Relaxed structures: amorphous SiO2/HfO2 with an oxide layer of 75% W and 25% Cs

Each slab has the added oxide between SiO2 below and HfO2 above. Learned potentials melted, quenched and relaxed it. DFT then relaxed only its middle, for up to 12 steps.

A slab (Cs2Hf24O115Si24W6), relaxed in r2SCAN:
171
Lattice="10.5 0 0 0 10.5 0 0 0 31" pbc="T T F"
O 3.696 0.195 5.418
O 1.957 2.213 5.455
O 0.95 10.071 5.504
O 6.264 9.827 5.618
O 7.103 7.134 5.791
O 8.821 9.131 5.801
Si 2.177 0.62 5.878
O 6.562 4.452 5.886
O 9.173 5.46 5.881
O 1.336 4.87 5.972
O 0.394 7.495 6.132
O 3.919 3.954 6.23
Si 7.304 8.705 6.246
Si 5.102 0.3 6.274
Si 2.313 3.588 6.322
Si 7.601 5.665 6.328
Si 10.387 9.056 6.289
O 5.554 1.892 6.394
Si 0.138 5.901 6.482
Si 5.445 3.518 6.688
O 2.238 0.575 7.486
O 10.259 9.547 7.831
O 4.855 10.169 7.758
O 2.057 3.175 7.869
O 6.982 8.707 7.859
O 7.612 5.646 7.95
O 0.058 5.784 8.097
O 5.776 3.847 8.278
Si 1.889 1.726 8.554
Si 5.565 8.991 8.624
O 4.657 7.613 8.664
O 0.335 1.472 8.95
Si 6.919 4.729 9.082
O 2.715 5.565 9.081
O 1.849 7.729 9.071
Si 1.17 6.215 9.192
Si 10.296 10.442 9.16
Si 3.342 7.065 9.415
O 2.972 1.878 9.738
O 8.008 3.776 9.819
O 8.889 10.337 9.992
O 5.851 9.308 10.129
O 6.01 5.375 10.28
O 1.139 10.153 10.305
O 0.43 5.999 10.607
O 3.608 7.141 10.99
Si 2.851 2.758 11.115
O 1.616 3.793 11.081
Si 8.24 3.374 11.389
O 4.282 3.494 11.404
O 3.793 10.113 11.446
Si 8.316 0.199 11.524
Si 2.177 0.032 11.565
O 8.495 1.805 11.604
Si 5.494 4.573 11.621
Si 5.355 9.619 11.626
Si 0.519 4.804 11.706
O 9.546 4.161 11.918
O 6.742 10.455 12.012
O 2.343 1.581 12.096
O 6.844 3.806 12.167
Si 4.182 7.097 12.495
O 9.29 9.843 12.503
O 5.248 8.328 12.614
O 4.993 5.686 12.687
O 1.48 9.851 12.851
O 1.044 5.366 13.109
Si 0.057 9.386 13.431
O 2.923 7.193 13.482
O 0.234 7.777 13.594
Si 1.437 6.705 13.941
O 9.114 2.036 14.606
O 10.232 9.978 14.908
O 3.884 1.441 15.26
Cs 6.387 3.211 15.369
O 1.429 6.393 15.505
O 2.586 3.721 15.655
W 9.794 1.093 15.861
O 3.703 8.863 15.898
O 1.029 1.549 16.011
Cs 9.147 7.456 16.355
O 6.475 6.193 16.541
W 2.985 2.078 16.577
O 8.364 0.138 16.729
Hf 1.934 5.031 16.894
O 10.352 4.898 17.234
O 9.404 2.306 17.342
O 3.792 5.715 17.37
W 3.72 9.339 17.524
O 2.763 0.423 17.561
O 4.319 2.582 17.664
O 5.406 10.235 17.84
W 5.495 6.014 17.946
O 1.717 3.298 18.071
O 4.986 7.889 18.273
Hf 7.281 0.049 18.408
O 5.912 4.324 18.416
O 2.351 8.437 18.352
W 9.936 3.639 18.518
O 8.098 8.643 18.861
O 8.426 4.16 19.136
O 6.595 1.65 19.559
O 6.433 6.49 19.676
O 0.097 2.271 19.848
Hf 5.091 3.009 19.758
O 0.487 4.803 19.753
O 8.641 0.333 19.924
O 3.543 4.41 19.895
O 0.181 9.715 19.919
O 3.403 1.866 19.996
Hf 1.887 3.302 20.244
O 10.427 7.418 20.165
O 3.484 7.041 20.268
Hf 5.279 8.157 20.302
Hf 1.879 8.49 20.411
W 9.06 8.806 20.423
O 3.815 9.575 20.414
O 6.621 9.554 20.773
Hf 10.449 0.823 21.376
O 5.558 4.418 21.366
Hf 7.223 0.867 21.472
Hf 7.152 5.681 21.52
Hf 0.132 5.803 21.5
Hf 3.397 0.674 21.565
Hf 3.698 5.598 21.555
O 8.891 4.865 21.73
O 8.454 7.427 21.658
O 1.711 10.036 21.731
O 1.865 4.666 21.829
O 5.305 1.69 21.88
O 1.74 2.007 21.939
O 8.819 1.968 22.026
O 5.384 7.071 22.019
O 1.698 7.242 22.025
O 9.038 9.833 21.998
O 0.052 0.809 23.633
O 3.548 0.81 23.632
O 7.053 0.81 23.632
O 0.053 6.059 23.631
O 3.556 6.061 23.632
O 7.058 6.06 23.629
O 0.056 3.338 23.83
O 3.557 3.337 23.832
O 7.059 3.338 23.829
O 0.056 8.587 23.826
O 3.556 8.589 23.826
O 7.055 8.588 23.824
Hf 1.805 2.226 24.118
Hf 5.308 2.227 24.116
Hf 8.806 2.225 24.118
Hf 1.806 7.476 24.113
Hf 5.305 7.476 24.112
Hf 8.806 7.476 24.111
Hf 0.056 4.811 25.218
Hf 3.557 4.811 25.218
Hf 7.059 4.815 25.216
Hf 0.054 10.062 25.216
Hf 3.554 10.063 25.217
Hf 7.054 10.06 25.215
O 1.803 0.857 25.59
O 5.303 0.858 25.588
O 8.804 0.858 25.593
O 1.805 3.665 25.646
O 5.309 3.668 25.643
O 8.807 3.669 25.643
O 1.807 6.107 25.587
O 5.308 6.108 25.586
O 8.806 6.111 25.589
O 1.805 8.916 25.639
O 5.306 8.916 25.639
O 8.803 8.917 25.636

A slab (Cs2Hf24O115Si24W6), relaxed in r2SCAN:
171
Lattice="10.5 0 0 0 10.5 0 0 0 31" pbc="T T F"
O 6.327 1.685 5.434
O 8.274 3.358 5.353
O 5.627 4.313 5.668
O 10.084 5.055 5.762
O 4.597 10.316 5.794
O 1.891 0.118 5.893
Si 6.782 3.162 5.925
O 0.167 2.249 6.067
Si 9.652 3.538 6.209
O 1.067 7.062 6.215
O 9.02 7.674 6.234
O 9.786 10.264 6.194
O 7.184 9.766 6.296
Si 5.993 0.391 6.362
O 3.271 8.268 6.434
O 3.303 5.57 6.509
Si 3.222 9.884 6.514
Si 0.534 0.724 6.596
Si 10.114 6.482 6.572
Si 8.67 9.215 6.725
Si 4.653 4.762 6.934
Si 2.508 6.942 6.926
O 6.888 3.154 7.553
O 4.352 3.371 7.77
O 9.363 3.619 7.792
O 5.704 0.952 7.886
O 5.41 5.811 7.9
O 3.261 10.345 8.066
O 0.81 0.624 8.226
O 9.987 6.098 8.164
O 8.748 9.251 8.346
Si 5.638 2.513 8.359
O 2.224 7.022 8.519
Si 9.175 4.836 8.831
O 6.569 7.898 8.844
Si 2.168 0.381 9.116
O 7.698 5.417 9.095
Si 6.348 6.304 9.1
Si 7.842 8.687 9.601
O 2.385 1.926 9.742
O 5.786 2.744 9.922
O 3.028 4.7 9.866
Si 2.561 6.294 9.911
O 9.826 4.334 10.196
O 2.054 9.806 10.341
O 5.643 5.992 10.512
O 3.503 7.456 10.527
O 7.235 9.918 10.511
Si 2.617 3.283 10.649
O 8.704 7.745 10.636
O 4.593 9.94 10.604
O 1.19 6.241 10.725
Si 3.324 8.994 11.007
Si 0.319 5.01 11.287
Si 5.406 2.721 11.504
Si 5.942 10.204 11.48
O 1.331 3.737 11.582
O 3.795 2.827 11.662
O 5.985 1.27 11.987
Cs 9.643 1.279 12.033
Si 5.999 5.693 12.071
O 5.973 4.056 12.223
Si 8.838 7.018 12.155
O 9.91 5.788 12.335
O 7.454 6.25 12.344
O 3.327 8.819 12.616
O 5.895 9.123 12.69
O 4.998 6.596 13.014
O 9.186 8.093 13.264
Si 4.672 8.216 13.347
O 9.408 3.445 14.03
O 9.049 10.405 14.337
O 6.92 4.936 14.765
O 4.49 8.162 14.923
O 7.165 7.798 14.963
W 8.668 8.831 15.006
O 5.456 0.545 15.065
Cs 2.443 2.399 15.277
W 8.397 4.069 15.299
O 7.529 2.269 15.42
O 9.384 5.678 15.507
Hf 5.697 6.453 15.714
O 4.079 5.292 15.796
O 2.886 10.011 15.821
O 9.888 8.186 16.11
W 6.634 0.926 16.305
O 1.696 6.954 16.3
O 7.726 9.999 16.444
W 0.248 6.186 16.785
W 4.13 9.223 16.782
O 0.766 4.439 16.964
O 5.378 7.798 17.134
O 8.639 3.829 17.16
Si 4.264 4.745 17.35
O 5.945 5.119 17.394
O 5.147 0.059 17.52
O 4.03 3.191 17.563
O 0.151 1.482 17.806
O 6.49 2.057 17.823
O 3.07 8.716 18.119
O 3.505 5.764 18.353
Hf 10.402 3.28 18.494
O 10.278 6.453 18.467
Hf 1.257 0.066 18.621
O 2.948 0.901 18.611
Hf 7.112 3.937 18.694
Hf 4.695 1.722 19.108
O 0.767 8.676 19.254
O 8.798 3.356 19.74
Hf 3.464 7.229 19.65
O 5.459 3.507 19.836
O 1.263 3.764 19.772
O 7.503 5.524 19.785
O 5.097 8.515 20.01
O 5.971 0.641 20.13
O 8.654 7.958 20.114
O 0.903 0.567 20.45
W 10.373 7.649 20.478
O 4.813 6.193 20.687
O 1.844 6.632 20.67
Hf 6.698 7.289 20.686
O 10.067 5.929 21.22
O 3.746 1.164 21.275
Hf 1.427 4.709 21.484
Hf 5.173 9.969 21.453
Hf 5.243 4.519 21.644
Hf 8.503 4.557 21.572
Hf 2.132 0.314 21.898
O 0.091 8.596 21.948
O 3.231 9.135 21.891
O 3.304 3.942 22.002
O 6.905 3.394 22.089
O 10.329 3.6 22.126
O 6.927 5.951 22.113
O 6.693 8.754 22.062
O 1.602 4.754 23.723
O 5.103 4.758 23.724
O 8.594 4.759 23.725
O 1.602 10.003 23.718
O 5.103 10.007 23.719
O 8.593 10.007 23.719
O 1.605 2.228 23.913
O 5.107 2.23 23.919
O 8.605 2.231 23.917
O 1.604 7.477 23.915
O 5.105 7.479 23.919
O 8.603 7.48 23.917
Hf 3.355 3.343 24.205
Hf 6.854 3.348 24.208
Hf 10.355 3.343 24.205
Hf 3.356 8.592 24.202
Hf 6.854 8.597 24.205
Hf 10.355 8.591 24.201
Hf 1.605 0.756 25.301
Hf 5.106 0.757 25.305
Hf 8.604 0.758 25.303
Hf 1.605 6.006 25.305
Hf 5.106 6.007 25.309
Hf 8.603 6.008 25.308
O 3.354 1.902 25.731
O 6.856 1.905 25.731
O 10.356 1.903 25.73
O 3.355 4.712 25.678
O 6.852 4.714 25.686
O 10.353 4.713 25.676
O 3.354 7.154 25.732
O 6.856 7.156 25.733
O 10.355 7.154 25.731
O 3.354 9.961 25.673
O 6.853 9.963 25.681
O 10.352 9.962 25.671

A slab (Cs2Hf24O115Si24W6), relaxed in r2SCAN:
171
Lattice="10.5 0 0 0 10.5 0 0 0 31" pbc="T T F"
O 10.432 10.447 5.176
O 2.629 0.649 5.276
O 0.204 5.222 5.274
O 7.85 9.579 5.299
O 2.8 4.302 5.393
O 0.784 2.546 5.454
O 5.471 4.987 5.505
O 8.093 5.905 5.465
O 9.876 7.841 5.627
O 6.049 7.687 5.658
O 5.212 10.276 5.673
Si 1.084 0.961 5.757
Si 1.238 4.073 5.855
Si 9.383 9.387 5.869
O 4.524 2.376 5.989
Si 6.55 6.152 5.972
Si 9.622 6.257 5.974
Si 4.026 0.804 6.145
Si 4.257 4.004 6.088
Si 6.425 9.243 6.057
O 1.032 0.646 7.345
O 1.184 4.244 7.467
O 9.28 9.691 7.474
O 4.113 4.438 7.646
O 6.723 6.075 7.566
O 9.85 6.064 7.593
O 3.598 0.367 7.678
O 6.734 9.429 7.659
Si 8.024 10.09 8.422
Si 2.177 0.593 8.467
O 7.815 1.216 8.513
Si 0.467 5.274 8.487
O 5.628 2.714 8.792
O 2.192 2.073 9.077
Si 4.72 4.026 9.076
Si 6.386 6.411 9.073
O 1.538 6.28 9.191
O 5.321 7.617 9.286
Si 6.922 2.099 9.542
O 10.37 4.383 9.711
O 5.674 5.124 9.723
O 1.796 10.066 9.672
O 8.259 9.537 9.922
O 7.714 6.652 9.953
O 3.564 3.884 10.197
O 7.766 3.276 10.287
Si 2.71 2.561 10.513
O 6.368 1.109 10.679
Si 1.89 6.614 10.751
Si 4.77 7.779 10.813
O 3.467 6.824 10.996
O 4.457 9.339 11.032
O 3.679 1.459 11.12
Si 0.373 4.107 11.233
O 1.193 7.992 11.173
Si 1.313 9.591 11.172
O 1.415 2.879 11.423
Si 8.744 9.471 11.478
O 10.286 10.036 11.548
Si 7.485 6.782 11.572
O 1.186 5.458 11.681
Si 7.989 3.715 11.845
O 5.961 7.302 11.808
Si 3.952 0.092 11.926
O 8.564 7.933 12
O 9.607 3.676 12.149
O 7.61 5.267 12.172
Si 6.647 1.04 12.275
O 2.406 10.112 12.285
O 7.875 10.482 12.416
O 7.212 2.543 12.713
O 5.22 0.513 12.894
Cs 10.36 1.283 14.395
O 6.85 8.495 14.428
O 2.455 2.49 14.667
Cs 0.656 5.845 15.088
O 8.496 6.583 15.358
O 0.094 9.018 15.467
O 3.655 4.822 15.901
W 7.258 7.683 15.9
W 3.247 3.038 16.132
O 4.742 2.23 16.379
O 5.98 6.418 16.371
O 9.928 3.563 16.559
O 8.474 1.275 16.801
O 5.67 9.222 16.833
O 3.42 7.621 17.031
O 3.161 10.425 16.985
O 8.38 8.752 17.133
W 10.236 8.969 17.155
Hf 4.396 5.89 17.472
O 2.101 3.177 17.552
O 0.608 7.463 17.627
W 4.128 9.172 17.646
W 8.898 2.717 17.674
O 0.469 -0.001 17.785
O 7.474 3.803 17.925
O 4.83 4.498 18.835
O 5.386 7.186 18.86
O 2.637 5.613 19.025
O 10.16 2.448 19.145
O 2.477 8.882 19.28
O 7.752 1.767 19.45
Hf 1.471 3.739 19.4
O 8.143 6.175 19.372
O 4.868 9.638 19.358
O 5.171 1.79 19.556
O 0.168 5.34 19.566
Hf 1.3 7.103 19.648
O 10.311 8.876 19.557
Hf 1.311 0.039 19.739
O 2.197 1.82 19.72
Hf 6.346 3.491 19.716
O 7.439 8.881 19.772
Hf 6.525 0.253 19.972
W 6.755 7.077 20.087
O 6.121 5.441 20.706
Hf 4.023 5.297 20.943
Hf 9.173 2.032 21.027
O 2.702 3.82 21.038
O 8.072 3.754 20.982
Hf 3.855 8.875 21.019
Hf 3.795 1.94 21.095
Hf 9.287 5.407 21.056
O 2.881 7.094 21.059
Hf 9.082 8.956 21.119
O 2.741 0.02 21.277
O 8.01 0.236 21.403
O 0.036 0.271 21.365
O 5.117 3.449 21.409
O 0.128 7.182 21.412
O 0.089 3.582 21.473
O 5.573 7.681 21.547
O 5.295 0.27 21.555
O 8.083 7.17 21.628
O 4.147 5.674 23.036
O 9.5 5.412 23.14
O 4.112 8.976 23.055
O 9.403 1.891 23.169
O 9.458 8.943 23.197
O 1.437 8.956 23.235
O 4.249 1.99 23.293
O 1.515 5.494 23.295
O 1.454 1.838 23.381
Hf 5.441 0.151 23.528
Hf 0.614 3.701 23.522
Hf 0.408 7.156 23.541
Hf 0.326 0.152 23.605
O 6.71 5.194 23.585
Hf 5.651 7.021 23.712
O 6.685 9.046 23.756
O 6.76 1.562 24.18
Hf 2.924 8.929 24.65
Hf 5.562 3.499 24.671
Hf 8.288 5.38 24.769
Hf 3.044 5.63 24.804
Hf 8.347 8.721 24.806
Hf 2.976 1.742 24.902
Hf 8.521 2.042 24.901
O 2.201 3.706 24.973
O 9.785 3.705 25.048
O 9.594 7.132 25.11
O 1.781 7.247 25.139
O 4.273 7.458 25.086
O 4.22 10.465 25.098
O 1.67 0.089 25.211
O 7.154 7.072 25.229
O 9.193 0.117 25.254
O 7.372 3.652 25.61
O 4.733 4.985 25.59
O 4.502 2.433 25.91

A slab (Cs2Hf24O115Si24W6), relaxed in r2SCAN:
171
Lattice="10.5 0 0 0 10.5 0 0 0 31" pbc="T T F"
O 8.019 7.15 5.35
O 6.321 9.27 5.455
O 5.318 6.712 5.602
O 4.869 4.063 5.743
O 8.17 0.663 5.805
Si 6.573 7.713 5.928
O 5.598 1.404 5.977
O 0.346 6.641 5.997
Si 6.651 0.181 6.242
O 3.066 2.214 6.155
O 2.818 5.676 6.248
Si 4.449 5.534 6.342
O 0.367 1.914 6.393
Si 9.285 6.987 6.388
Si 4.62 2.615 6.475
O 8.524 3.012 6.574
Si 9.27 1.555 6.67
O 1.88 10.378 6.72
Si 1.857 1.486 6.952
Si 1.638 6.504 6.999
O 9.398 8.479 7.041
O 8.886 5.684 7.271
O 2.342 7.92 7.319
O 6.735 7.722 7.548
Si 8.494 4.187 7.687
O 6.513 10.289 7.84
O 4.791 5.529 7.938
O 9.37 0.597 7.994
Si 1.972 9.331 7.954
O 4.869 2.918 8.076
Si 9.541 9.507 8.297
O 7.057 4.287 8.387
O 2.27 1.735 8.54
O 1.124 5.967 8.466
O 9.59 3.572 8.715
Si 5.484 4.293 8.732
Si 6.81 8.898 8.658
O 0.569 9.319 8.79
O 3.149 9.835 8.946
O 8.323 9.045 9.307
O 5.742 8.426 9.737
Si 2.983 0.842 9.803
Si 1.011 6.005 10.068
O 4.599 0.739 10.326
Si 9.66 3.673 10.336
O 5.282 4.528 10.301
O 10.144 5.242 10.59
O 2.301 5.234 10.69
O 1.065 7.478 10.815
O 2.013 0.002 10.905
O 2.803 2.304 10.906
O 0.211 2.679 11.009
O 8.261 3.229 11.038
Si 5.237 8.2 11.231
O 3.642 8.017 11.365
O 5.88 6.771 11.743
Si 5.154 0.537 11.815
Si 5.473 5.182 11.755
Si 1.56 2.534 11.871
Si 2.159 7.848 11.993
O 5.794 9.511 12.03
O 6.301 1.665 12.124
Si 7.324 2.919 12.326
Si 2.57 5.128 12.293
Si 2.311 0.094 12.47
O 6.584 4.349 12.555
O 4.131 4.963 12.616
Cs 8.786 7.543 12.672
O 1.759 3.854 12.845
O 3.87 0.466 12.863
O 1.414 1.339 13.021
O 2.108 6.531 12.966
O 1.862 9.105 12.981
O 8.125 2.701 13.736
O 10.067 9.167 14.854
O 5.887 2.037 15.024
O 7.475 4.742 15.163
O 10.413 6.449 15.172
Cs 2.997 2.513 15.399
W 7.335 2.822 15.494
O 7.194 7.263 15.642
W 10.48 7.955 16.004
O 4.88 5.982 16.215
W 6.661 5.851 16.421
O 8.479 1.791 16.468
O 1.697 8.181 16.813
O 0.179 3.391 16.971
O 4.696 8.709 17.026
O 6.612 3.604 17.119
O 2.274 5.286 17.256
O 9.221 7.924 17.31
O 6.068 0.654 17.362
Hf 3.528 7.078 17.422
O 0.373 0.112 17.581
O 3.099 0.15 17.817
Hf 9.723 1.786 18.107
W 1.027 4.409 18.215
O 7.16 6.237 18.192
W 4.87 10.149 18.194
O 10.379 5.661 18.632
W 1.567 9.621 18.553
Hf 6.701 2.11 18.852
O 4.348 6.031 18.888
O 2.957 8.304 19.032
O 8.319 0.667 19.063
O 0.774 2.615 19.159
O 8.49 3.205 19.162
Hf 9.02 7.236 19.206
O 0.407 8.401 19.398
O 5.602 9.053 19.443
O 5.029 1.086 19.609
O 5.528 3.673 19.669
O 2.048 4.398 19.846
O 1.64 0.026 20.067
Hf 6.309 5.505 20.066
O 8.347 8.712 20.177
O 8.271 5.724 20.402
Hf 3.226 5.873 20.592
Hf 8.484 0.05 21.034
O 7.091 1.908 21.036
O 5.173 6.806 21.133
O 9.853 1.784 21.224
Hf 1.222 2.747 21.239
Hf 8.571 3.526 21.242
O 1.747 6.905 21.209
O 3.086 2.031 21.418
Hf 4.924 2.696 21.415
Hf 1.446 8.802 21.404
Hf 5.169 8.771 21.392
O 10.401 4.244 21.798
O 6.684 4.362 21.815
O 3.715 4.479 21.844
O 3.353 9.453 21.818
O 10.236 9.706 21.871
O 6.73 9.867 21.897
O 1.554 3.161 23.505
O 5.05 3.162 23.507
O 8.559 3.165 23.507
O 1.55 8.412 23.499
O 5.059 8.413 23.5
O 8.554 8.414 23.5
O 1.558 0.44 23.688
O 5.053 0.441 23.693
O 8.556 0.44 23.693
O 1.555 5.686 23.697
O 5.054 5.688 23.695
O 8.553 5.689 23.695
Hf 3.304 4.569 23.99
Hf 6.803 4.573 23.987
Hf 10.304 4.57 23.99
Hf 3.304 9.823 23.978
Hf 6.804 9.823 23.981
Hf 10.306 9.821 23.98
Hf 1.557 1.905 25.086
Hf 5.053 1.905 25.088
Hf 8.557 1.905 25.086
Hf 1.554 7.156 25.084
Hf 5.055 7.157 25.084
Hf 8.554 7.16 25.084
O 3.302 8.447 25.446
O 3.304 0.753 25.513
O 6.804 0.759 25.509
O 10.308 0.756 25.506
O 3.3 3.196 25.463
O 6.805 3.199 25.458
O 10.309 3.198 25.464
O 3.307 6.006 25.516
O 6.803 6.009 25.513
O 10.303 6.008 25.512
O 6.806 8.452 25.456
O 10.303 8.45 25.455

A slab (Cs2Hf24O115Si24W6), relaxed in r2SCAN:
171
Lattice="10.5 0 0 0 10.5 0 0 0 31" pbc="T T F"
O 5.676 0.878 5.284
O 5.989 3.707 5.416
O 4.788 8.552 5.5
O 7.83 5.786 5.691
O 5.156 6.067 6.046
O -0.001 6.681 6.139
Si 5.198 10.013 6.103
Si 5.959 2.256 6.166
Si 6.423 5.077 6.192
O 2.629 6.923 6.178
Si 4.192 7.309 6.406
Si 8.938 6.659 6.546
O 8.448 8.192 6.539
O 2.158 2.069 6.56
O 1.403 4.589 6.555
O 8.978 0.225 6.774
O 7.445 2.252 6.789
O 3.774 10.405 6.772
Si 1.363 6.176 6.878
O 10.113 2.678 7.082
O 6.44 9.789 7.124
Si 1.163 3.161 7.242
O 4.737 2.256 7.266
Si 8.029 9.513 7.332
Si 3.377 1.341 7.356
Si 8.837 1.728 7.386
O 6.666 4.734 7.786
O 4.245 7.67 8.003
O 8.926 6.031 8.057
O 1.363 6.406 8.506
O 6.693 7.176 8.627
Si 7.486 5.762 8.74
O 1.645 3.34 8.797
O 2.813 1.052 8.853
O 8.263 9.516 8.942
O 8.643 1.626 8.994
Si 5.213 7.354 9.244
Si 2.131 2.196 9.806
Si 8.308 0.328 9.936
O 4.895 5.904 9.962
Si 1.299 6.386 10.102
O 7.807 5.338 10.277
O 4.882 8.498 10.332
O 1.45 7.955 10.412
O 0.743 2.09 10.626
O 10.405 5.796 10.627
O 6.897 0.473 10.71
O 3.314 2.622 10.784
O 2.525 5.687 10.952
O 9.417 0.256 11.121
O 1.532 10.374 11.224
Si 4.095 5.667 11.361
Si 8.966 5.711 11.383
Si 0.324 0.876 11.578
Si 1.569 8.862 11.715
Si 4.522 8.476 11.918
Si 6.28 0.532 12.208
Si 4.031 2.744 12.206
O 5.375 1.878 12.283
O 4.421 4.341 12.251
O 4.672 6.881 12.34
O 8.628 6.955 12.321
O 9.103 4.434 12.434
O 2.999 8.694 12.434
O 5.371 9.698 12.503
O 0.314 8.611 12.671
O 0.479 1.298 13.136
O 1.09 3.849 13.231
O 7.359 0.528 13.39
O 3.046 2.237 13.403
Si 10.2 4.582 13.623
Si 1.481 2.388 13.814
O 0.103 6.117 13.92
W 9.709 7.845 13.988
O 8.198 8.815 14.101
Cs 6.488 5.306 14.35
O 9.63 3.889 14.991
W 6.977 10.059 15.063
O 5.81 8.775 15.211
O 0.166 8.507 15.26
O 6.059 1.287 15.415
O 1.218 2.405 15.423
Cs 2.844 7.236 15.433
O 8.805 6.775 15.682
O 5.213 3.641 16.428
O 8.042 10.075 16.415
O 2.631 10.242 16.407
W 0.195 3.517 16.574
O 1.386 4.686 16.871
W 5.527 2.042 17.021
O 5.268 10.411 17.33
O 9.217 4.641 17.384
W 8.921 6.443 17.428
W 3.576 10.152 17.831
O 3.899 1.825 18.006
O 0.098 2.374 17.953
O 7.358 7.058 18.022
O 10.398 7.27 18.027
O 6.949 2.202 18.07
O 3.589 8.344 18.159
O 2.647 0.186 19.463
O 8.86 6.12 19.813
O 8.825 0.926 19.894
O 8.839 3.43 19.939
O 5.44 6.193 19.867
O 5.456 0.888 19.998
Hf 10.436 2.183 20.031
O 1.896 3.047 20.01
O 5.341 3.385 19.963
Hf 3.877 7.511 20.041
O 5.532 8.712 19.968
O 8.86 8.668 19.977
O 1.864 8.166 20.093
Hf 3.744 2.017 20.19
Hf 7.133 2.089 20.212
Hf 7.139 7.351 20.189
Hf 10.485 7.447 20.164
O 3.349 5.781 21.085
O 0.391 0.574 21.236
O 0.346 5.787 21.278
Hf 5.356 4.767 21.365
Hf 8.869 4.761 21.409
Hf 1.995 9.832 21.379
Hf 8.92 10.047 21.424
Hf 1.896 4.46 21.482
Hf 5.477 10.039 21.497
O 3.594 0.633 21.726
O 7.148 5.898 21.654
O 7.199 0.669 21.759
O 3.746 8.555 21.84
O 0.065 3.303 21.872
O 3.683 3.357 21.918
O 7.134 3.394 21.864
O 0.105 8.622 21.903
O 7.183 8.623 21.907
O 1.909 4.5 23.552
O 5.407 4.503 23.552
O 8.9 4.504 23.553
O 1.908 9.75 23.553
O 5.408 9.754 23.554
O 8.901 9.755 23.555
O 1.913 1.974 23.745
O 1.914 7.225 23.746
O 5.413 1.977 23.75
O 8.912 1.979 23.75
O 5.414 7.228 23.75
O 8.911 7.229 23.75
Hf 0.163 3.091 24.037
Hf 3.663 3.092 24.037
Hf 7.161 3.094 24.04
Hf 0.163 8.341 24.037
Hf 3.664 8.342 24.038
Hf 7.162 8.345 24.041
Hf 1.913 0.505 25.137
Hf 5.413 0.506 25.14
Hf 8.912 0.508 25.139
Hf 1.913 5.754 25.135
Hf 5.413 5.755 25.139
Hf 8.912 5.758 25.138
O 0.16 4.462 25.505
O 3.662 4.461 25.508
O 7.158 4.464 25.512
O 0.16 9.712 25.507
O 3.663 9.712 25.509
O 7.158 9.715 25.514
O 0.165 1.653 25.563
O 3.661 1.653 25.564
O 7.164 1.657 25.565
O 0.165 6.903 25.563
O 3.662 6.903 25.564
O 7.164 6.906 25.566
